Relaxed structures from a DFT study of Si on Ga's site at the perfect basal screw dislocation in GaN (P63mc)

They can include metastable forms and reference structures, such as a clean host or a free molecule. Learned potentials proposed many of the starting structures, and made any amorphous part.

The defect in the dipole's cell (Ga287N288Si, charge -1), relaxed in r2SCAN:
576
Lattice="16.6421 -15.5336 1.5917 16.5744 15.5336 -1.592 0 0 12.7345" pbc="T T T"
Ga 21.455 8.046 -0.553
Ga 10.365 8.078 -0.614
N 12.206 7.449 -0.467
N 21.446 10.013 -0.519
Ga 12.204 10.672 -0.481
N 21.446 4.823 -0.433
Ga 12.221 5.5 -0.408
N 17.735 7.455 -0.416
Ga 15.897 8.09 -0.399
N 15.896 10.041 -0.405
Ga 17.738 10.672 -0.406
N 15.9 4.866 -0.303
Ga 17.742 5.503 -0.318
N 17.73 12.624 -0.334
Ga 15.89 13.263 -0.307
N 12.201 2.264 -0.168
N 17.68 2.268 -0.072
Ga 15.87 2.915 -0.112
Ga 21.355 2.853 -0.117
N 22.994 2.045 -0.004
Ga 29.733 2.911 0.145
N 15.907 -0.322 0.166
Ga 12.238 0.319 0.19
Ga 17.739 0.321 0.165
N 3.863 2.267 0.2
Ga 15.926 -2.269 0.317
N 21.374 -0.405 0.299
N 26.017 2.25 0.302
N 12.245 -2.914 0.388
N 17.759 -2.916 0.358
N 10.426 -0.323 0.377
Ga 10.412 -2.267 0.522
Ga 21.43 -2.317 0.477
Ga 23.191 0.272 0.508
N 10.409 -5.495 0.622
Ga 7.611 2.899 0.564
N 7.615 4.847 0.618
Ga 26.067 5.497 0.554
Ga 23.304 -4.868 0.696
N 23.282 -2.927 0.706
Ga 24.202 8.046 0.806
Ga 6.703 -4.859 0.904
N 6.689 -2.902 0.944
Ga 24.245 2.897 0.946
N 24.249 4.84 0.877
N 27.01 -5.508 0.957
Ga 9.446 5.486 0.975
N 9.433 7.436 0.965
Ga 27.006 -2.267 1.079
N 20.507 7.438 1.057
Ga 13.132 8.088 1.131
N 13.133 10.036 1.115
Ga 20.509 10.66 1.088
N 28.846 -2.915 1.205
Ga 4.853 -2.28 1.159
N 27.019 -0.324 1.223
N 13.144 4.861 1.209
Ga 20.516 5.48 1.166
N 14.972 7.455 1.195
Ga 18.669 8.081 1.165
N 18.665 10.035 1.175
Ga 14.971 10.675 1.19
Ga 6.644 0.345 1.305
N 9.393 2.248 1.253
N 18.663 4.866 1.279
Ga 14.981 5.504 1.276
N 14.97 12.624 1.271
Ga 18.657 13.258 1.264
N 4.837 -0.328 1.379
N 32.533 -0.321 1.438
Ga 28.831 0.319 1.399
Ga 13.127 2.914 1.418
Ga 1.147 0.321 1.466
N 20.382 2.249 1.523
N 14.952 2.272 1.498
Ga 18.605 2.912 1.502
N 14.998 -13.264 1.695
Ga 18.684 -12.618 1.737
Ga 14.992 0.323 1.74
N 28.824 2.267 1.734
N 13.166 -0.321 1.8
N 18.647 -0.334 1.788
Ga 20.478 0.319 1.829
Ga 4.796 2.92 1.833
N 13.185 -10.672 1.939
N 18.704 -10.669 1.901
Ga 15.019 -10.032 1.894
N 15.005 -2.909 1.923
Ga 18.681 -2.275 1.946
Ga 26.993 2.914 1.884
Ga 20.539 -10.028 1.999
N 15.014 -8.081 1.979
Ga 13.174 -7.443 2.031
Ga 18.697 -7.446 2.011
N 18.692 -5.501 2.015
Ga 15.012 -4.857 1.992
Ga 13.169 -2.268 1.956
Ga 9.444 0.32 1.959
N 6.589 2.235 2.022
N 20.536 -8.083 2.109
N 13.174 -5.494 2.057
Ga 20.534 -4.871 2.106
N 20.511 -2.932 2.076
N 27.011 4.865 2.106
N 9.479 -8.084 2.181
Ga 9.47 -4.862 2.225
N 9.462 -2.908 2.151
N 24.278 -0.353 2.165
Ga 6.666 5.484 2.2
Ga 24.237 -7.456 2.322
N 24.241 -5.507 2.307
Ga 24.239 -2.278 2.308
N 23.275 7.431 2.428
N 7.635 -5.518 2.464
Ga 26.079 -4.865 2.538
Ga 7.639 -2.26 2.525
Ga 23.277 5.464 2.489
N 26.073 -2.923 2.633
N 10.389 4.849 2.608
Ga 10.365 8.081 2.572
Ga 21.437 8.073 2.633
N 3.92 -2.916 2.747
N 7.686 -0.317 2.745
N 12.207 7.45 2.718
N 21.438 10.033 2.666
Ga 12.206 10.671 2.703
Ga 29.772 -2.271 2.819
Ga 26.037 0.327 2.823
Ga 10.376 2.907 2.846
N 21.44 4.859 2.762
Ga 12.221 5.501 2.778
N 17.735 7.456 2.766
Ga 15.897 8.09 2.785
N 15.896 10.041 2.78
Ga 17.737 10.673 2.775
N 17.731 12.626 2.849
N 23.168 2.197 2.935
N 15.902 4.866 2.881
Ga 17.743 5.504 2.865
Ga 15.891 13.263 2.878
N 2.076 -0.324 3.033
N 29.784 -0.323 2.97
Ga 3.9 0.333 3.019
Ga 31.609 0.32 3.047
N 12.2 2.266 3.021
Ga 21.404 2.892 3.018
N 17.694 2.272 3.122
Ga 15.878 2.916 3.077
N 17.764 -13.266 3.303
Ga 15.934 -12.621 3.297
Ga 29.777 2.918 3.318
N 15.912 -0.319 3.352
Ga 12.238 0.321 3.376
Ga 17.744 0.327 3.352
N 3.862 2.267 3.383
N 15.948 -10.671 3.469
Ga 17.781 -10.028 3.497
N 17.761 -2.908 3.547
Ga 15.927 -2.266 3.502
N 21.428 -0.338 3.471
N 26.03 2.268 3.467
N 21.468 -10.664 3.592
Ga 12.264 -10.025 3.554
N 12.25 -8.073 3.628
N 17.776 -8.08 3.595
Ga 15.939 -7.441 3.571
N 15.935 -5.492 3.586
Ga 17.774 -4.854 3.599
N 12.246 -2.91 3.572
N 10.425 -0.321 3.56
Ga 23.24 0.355 3.601
Ga 21.468 -7.447 3.717
N 21.47 -5.5 3.712
Ga 12.249 -4.856 3.653
Ga 10.412 -2.264 3.702
Ga 21.454 -2.275 3.657
Ga 7.61 2.9 3.748
Ga 26.069 5.519 3.733
Ga 10.408 -7.437 3.76
N 10.41 -5.486 3.803
N 7.615 4.848 3.801
N 23.304 -8.099 3.891
Ga 23.308 -4.852 3.88
N 23.293 -2.905 3.888
Ga 24.21 8.113 3.985
N 27.011 -5.504 4.144
Ga 6.701 -4.854 4.078
N 6.689 -2.897 4.123
N 24.247 4.885 4.069
N 9.431 7.441 4.149
Ga 24.252 2.935 4.23
Ga 9.445 5.49 4.159
N 20.496 7.459 4.243
Ga 4.852 -2.278 4.338
Ga 27.013 -2.264 4.256
Ga 13.133 8.089 4.316
Ga 18.66 8.09 4.349
N 13.133 10.038 4.302
Ga 20.501 10.678 4.271
N 28.85 -2.916 4.388
N 27.04 -0.321 4.393
N 9.39 2.248 4.438
N 13.148 4.862 4.395
Ga 20.502 5.503 4.352
N 14.974 7.455 4.379
N 18.661 10.043 4.359
Ga 14.971 10.675 4.374
Ga 18.654 13.263 4.448
Ga 6.643 0.346 4.489
N 18.664 4.869 4.463
Ga 14.986 5.504 4.461
N 14.968 12.625 4.456
N 4.836 -0.326 4.561
N 32.534 -0.321 4.626
Ga 28.853 0.322 4.574
Ga 13.133 2.915 4.604
Ga 1.147 0.323 4.651
N 14.961 2.275 4.686
N 20.47 2.28 4.684
Ga 18.654 2.915 4.675
N 15.028 -13.266 4.874
Ga 18.683 -12.617 4.919
Ga 14.997 0.326 4.926
N 28.878 2.269 4.894
N 13.17 -0.317 4.984
N 18.682 -0.315 4.967
Ga 20.515 0.345 5.016
Ga 4.794 2.921 5.017
Ga 27.068 2.938 5.004
N 13.203 -10.665 5.114
N 18.704 -10.667 5.083
Ga 15.032 -10.026 5.074
N 15.007 -2.904 5.107
Ga 13.171 -2.264 5.139
Ga 18.694 -2.262 5.128
Ga 9.444 0.319 5.144
Ga 20.539 -10.025 5.182
N 15.02 -8.076 5.161
Ga 13.183 -7.434 5.211
Ga 18.701 -7.438 5.195
N 13.177 -5.487 5.239
N 18.701 -5.49 5.198
Ga 15.015 -4.851 5.176
N 6.587 2.236 5.206
N 20.537 -8.079 5.291
Ga 20.542 -4.85 5.287
N 9.465 -2.891 5.333
N 20.529 -2.902 5.254
N 24.286 -0.292 5.329
N 27.039 4.89 5.265
N 9.477 -8.059 5.364
Ga 9.478 -4.839 5.405
Ga 6.665 5.486 5.383
Ga 24.236 -7.448 5.506
N 24.242 -5.497 5.49
Ga 24.242 -2.232 5.483
N 7.643 -5.47 5.646
Ga 23.258 5.586 5.616
N 23.257 7.53 5.588
Ga 26.077 -4.851 5.72
Ga 7.638 -2.258 5.708
N 26.07 -2.904 5.811
N 10.389 4.851 5.79
Ga 10.363 8.089 5.754
Ga 21.419 8.112 5.816
N 3.918 -2.903 5.93
N 7.684 -0.315 5.929
N 21.447 4.902 5.941
N 12.204 7.453 5.901
N 21.428 10.062 5.851
Ga 12.202 10.677 5.887
Ga 29.769 -2.27 6.004
Ga 26.068 0.36 5.974
Ga 10.376 2.908 6.028
Ga 12.22 5.503 5.961
N 17.738 7.457 5.953
Ga 15.899 8.091 5.97
N 15.896 10.042 5.965
Ga 17.736 10.677 5.961
N 17.729 12.629 6.034
N 23.246 2.291 6.051
N 15.91 4.867 6.067
Ga 17.751 5.504 6.054
Ga 15.888 13.265 6.064
N 2.074 -0.32 6.219
N 29.778 -0.321 6.16
Ga 3.899 0.333 6.203
Ga 31.605 0.32 6.235
N 12.199 2.267 6.202
Ga 21.451 2.946 6.211
N 17.735 2.279 6.297
Ga 15.904 2.916 6.257
N 17.767 -13.265 6.489
Ga 15.939 -12.62 6.486
N 15.929 -0.313 6.533
Ga 17.766 0.331 6.535
N 26.136 2.287 6.546
Ga 29.773 2.917 6.51
Ga 12.238 0.322 6.56
N 3.861 2.268 6.568
N 15.951 -10.669 6.654
Ga 12.286 -10.011 6.727
Ga 17.783 -10.026 6.681
N 17.768 -2.901 6.725
Ga 15.933 -2.262 6.684
N 10.426 -0.318 6.745
N 21.471 -0.297 6.655
N 21.467 -10.664 6.775
N 12.261 -8.061 6.808
N 17.778 -8.078 6.776
Ga 15.941 -7.438 6.755
N 15.938 -5.489 6.769
Ga 12.255 -4.848 6.837
Ga 17.778 -4.849 6.781
N 12.249 -2.904 6.755
Ga 21.47 -2.247 6.841
Ga 23.285 0.423 6.798
Ga 10.424 -7.411 6.932
Ga 21.47 -7.442 6.898
N 21.476 -5.492 6.89
Ga 10.413 -2.261 6.888
Ga 7.609 2.901 6.931
Ga 26.11 5.581 6.881
N 10.415 -5.466 6.982
N 7.615 4.848 6.984
N 23.304 -8.096 7.073
Ga 23.312 -4.835 7.06
N 23.303 -2.882 7.063
N 24.264 5.1 7.122
Ga 24.437 3.147 7.24
Ga 24.216 8.098 7.174
N 27.006 -5.494 7.326
Ga 6.7 -4.847 7.269
N 6.689 -2.89 7.31
Ga 9.444 5.49 7.34
N 9.43 7.441 7.33
Ga 27.001 -2.254 7.439
N 20.503 7.465 7.431
Ga 4.851 -2.275 7.524
Ga 20.519 5.507 7.548
Ga 13.132 8.092 7.499
Ga 18.663 8.091 7.536
N 13.131 10.041 7.484
N 18.661 10.045 7.544
Ga 20.5 10.682 7.463
N 28.84 -2.908 7.572
N 27.015 -0.305 7.581
N 9.389 2.249 7.621
N 13.148 4.863 7.576
Ga 14.985 5.505 7.642
N 14.972 7.456 7.562
Ga 14.97 10.677 7.558
N 14.963 12.627 7.64
Ga 18.653 13.264 7.634
N 4.836 -0.324 7.746
Ga 6.643 0.345 7.673
N 18.68 4.869 7.652
N 32.529 -0.319 7.813
Ga 1.143 0.324 7.837
Ga 28.839 0.319 7.764
Ga 13.135 2.915 7.782
N 14.963 2.274 7.855
N 20.526 2.286 7.877
Ga 18.687 2.913 7.864
N 15.025 -13.265 8.064
Ga 18.682 -12.617 8.106
N 18.699 -0.311 8.149
Ga 15 0.326 8.103
N 28.856 2.265 8.093
N 13.173 -0.316 8.165
Ga 20.544 0.34 8.216
Ga 4.794 2.92 8.201
Ga 27.043 2.917 8.178
N 13.204 -10.667 8.298
N 18.703 -10.667 8.268
Ga 15.033 -10.027 8.259
N 15.02 -8.077 8.345
N 15.009 -2.904 8.287
Ga 13.174 -2.263 8.323
Ga 18.7 -2.261 8.31
Ga 9.443 0.32 8.328
Ga 20.538 -10.026 8.365
Ga 13.183 -7.433 8.398
Ga 18.7 -7.441 8.378
N 13.177 -5.486 8.425
N 18.701 -5.493 8.379
Ga 15.016 -4.852 8.359
N 20.531 -2.909 8.42
N 6.588 2.236 8.39
N 27.032 4.869 8.432
N 20.537 -8.08 8.471
N 9.505 -8.013 8.539
Ga 20.542 -4.854 8.464
N 9.465 -2.895 8.518
Ga 9.478 -4.846 8.594
N 24.234 -0.25 8.562
Ga 6.665 5.484 8.565
Ga 24.236 -7.448 8.686
N 24.24 -5.496 8.668
Ga 24.222 -2.212 8.674
N 7.641 -5.477 8.837
Ga 23.296 5.537 8.783
N 23.275 7.479 8.796
Ga 26.07 -4.842 8.903
Ga 7.639 -2.259 8.894
Ga 10.363 8.086 8.935
N 26.056 -2.889 8.996
N 10.389 4.85 8.972
Ga 21.433 8.093 9.006
N 21.436 10.047 9.034
N 3.917 -2.9 9.118
N 7.684 -0.315 9.115
N 21.477 4.869 9.129
Ga 12.22 5.502 9.143
N 12.204 7.452 9.083
N 17.736 7.457 9.136
N 15.896 10.042 9.148
Ga 12.2 10.677 9.07
Ga 17.736 10.676 9.146
Ga 29.763 -2.266 9.191
Ga 26.025 0.318 9.175
Ga 10.377 2.908 9.21
N 15.906 4.867 9.247
Ga 17.747 5.503 9.233
Ga 15.898 8.091 9.153
N 17.729 12.628 9.218
Ga 15.888 13.265 9.246
N 29.766 -0.318 9.35
N 2.073 -0.319 9.403
Ga 3.899 0.332 9.388
Ga 31.595 0.321 9.422
N 12.2 2.265 9.381
Ga 15.893 2.915 9.429
N 17.715 2.273 9.458
Ga 21.411 2.904 9.501
Si 24.44 3.05 9.565
N 17.761 -13.264 9.676
Ga 15.93 -12.621 9.678
N 15.923 -0.317 9.712
Ga 12.238 0.321 9.741
Ga 17.759 0.326 9.71
Ga 29.743 2.914 9.713
N 15.946 -10.671 9.842
N 3.861 2.268 9.752
N 26.033 2.285 9.804
Ga 12.283 -10.022 9.911
Ga 17.78 -10.03 9.866
Ga 15.939 -7.441 9.94
N 12.248 -2.907 9.938
N 17.766 -2.909 9.901
Ga 15.932 -2.265 9.866
N 21.43 -0.356 9.863
N 10.426 -0.32 9.928
N 23.072 2.164 9.894
N 21.466 -10.664 9.958
N 12.259 -8.071 9.994
N 17.776 -8.082 9.959
N 15.936 -5.493 9.952
Ga 12.254 -4.852 10.024
Ga 17.776 -4.856 9.962
Ga 21.448 -2.283 10.031
Ga 10.423 -7.419 10.13
Ga 21.468 -7.449 10.08
N 21.47 -5.502 10.07
Ga 10.413 -2.265 10.073
Ga 7.611 2.899 10.114
Ga 26.106 5.508 10.066
N 10.414 -5.474 10.177
Ga 23.307 -4.85 10.24
N 23.292 -2.903 10.245
Ga 23.247 0.331 10.159
N 7.615 4.847 10.167
N 23.304 -8.098 10.254
N 24.311 4.728 10.273
Ga 24.213 8.077 10.375
N 27.006 -5.498 10.503
Ga 6.704 -4.853 10.456
N 6.69 -2.896 10.497
Ga 9.445 5.488 10.524
N 9.432 7.439 10.513
Ga 26.995 -2.253 10.63
N 20.502 7.446 10.611
Ga 20.507 10.665 10.648
Ga 4.853 -2.278 10.711
Ga 20.517 5.49 10.724
N 14.972 7.455 10.745
Ga 13.132 8.089 10.681
Ga 18.665 8.084 10.72
N 13.131 10.038 10.665
N 18.664 10.038 10.727
Ga 14.969 10.676 10.741
N 28.836 -2.908 10.756
N 26.994 -0.302 10.771
N 9.392 2.248 10.803
N 13.146 4.861 10.758
N 18.666 4.868 10.831
Ga 14.983 5.504 10.824
N 14.964 12.626 10.822
Ga 18.656 13.259 10.817
N 4.837 -0.326 10.93
Ga 6.643 0.344 10.856
N 32.529 -0.319 10.994
Ga 1.143 0.323 11.02
Ga 28.816 0.329 10.952
N 14.959 2.272 11.036
Ga 13.132 2.914 10.963
N 20.38 2.245 11.068
Ga 18.607 2.913 11.053
N 15.004 -13.264 11.253
Ga 18.681 -12.618 11.291
N 13.17 -0.319 11.348
N 18.651 -0.336 11.336
Ga 14.997 0.323 11.285
N 28.784 2.277 11.28
Ga 15.023 -10.031 11.447
Ga 20.485 0.312 11.393
Ga 4.796 2.919 11.384
Ga 26.932 2.918 11.449
N 13.189 -10.67 11.492
N 18.702 -10.669 11.453
Ga 20.538 -10.028 11.549
N 15.017 -8.081 11.53
Ga 15.014 -4.856 11.543
N 15.007 -2.908 11.47
Ga 13.172 -2.267 11.507
Ga 18.684 -2.278 11.495
Ga 9.444 0.318 11.511
Ga 13.179 -7.442 11.585
Ga 18.696 -7.448 11.562
N 13.176 -5.494 11.61
N 18.691 -5.504 11.563
Ga 20.533 -4.877 11.647
N 20.511 -2.942 11.606
N 6.59 2.235 11.573
N 26.996 4.865 11.65
N 9.483 -8.081 11.724
N 20.536 -8.083 11.655
N 9.463 -2.901 11.704
Ga 6.666 5.483 11.75
Ga 9.475 -4.851 11.782
N 24.261 -0.366 11.763
Ga 24.235 -7.454 11.869
N 24.239 -5.504 11.852
Ga 24.233 -2.287 11.869
N 7.64 -5.499 12.025
Ga 23.301 5.35 11.989
N 23.292 7.356 11.957
Ga 26.078 -4.863 12.089
Ga 7.638 -2.26 12.079
N 26.072 -2.921 12.185
N 10.389 4.849 12.156
N 3.92 -2.912 12.303
N 7.684 -0.317 12.298
Ga 29.764 -2.266 12.371
Ga 26.005 0.325 12.391
Ga 10.377 2.907 12.393
N 29.767 -0.316 12.524
N 2.076 -0.323 12.584
Ga 3.9 0.332 12.57
Ga 31.595 0.321 12.601
N 17.759 -13.265 12.859
Ga 15.927 -12.622 12.858
N 15.944 -10.672 13.025
N 21.467 -10.665 13.142
Ga 12.258 -10.033 13.106
Ga 17.778 -10.031 13.05
N 17.774 -8.084 13.146
Ga 15.936 -7.444 13.125
N 15.932 -5.497 13.137
Ga 17.772 -4.861 13.148
N 12.249 -8.08 13.178
Ga 12.248 -4.861 13.206
Ga 21.466 -7.454 13.266
Ga 10.408 -7.447 13.314
N 21.464 -5.508 13.26
N 23.304 -8.1 13.44
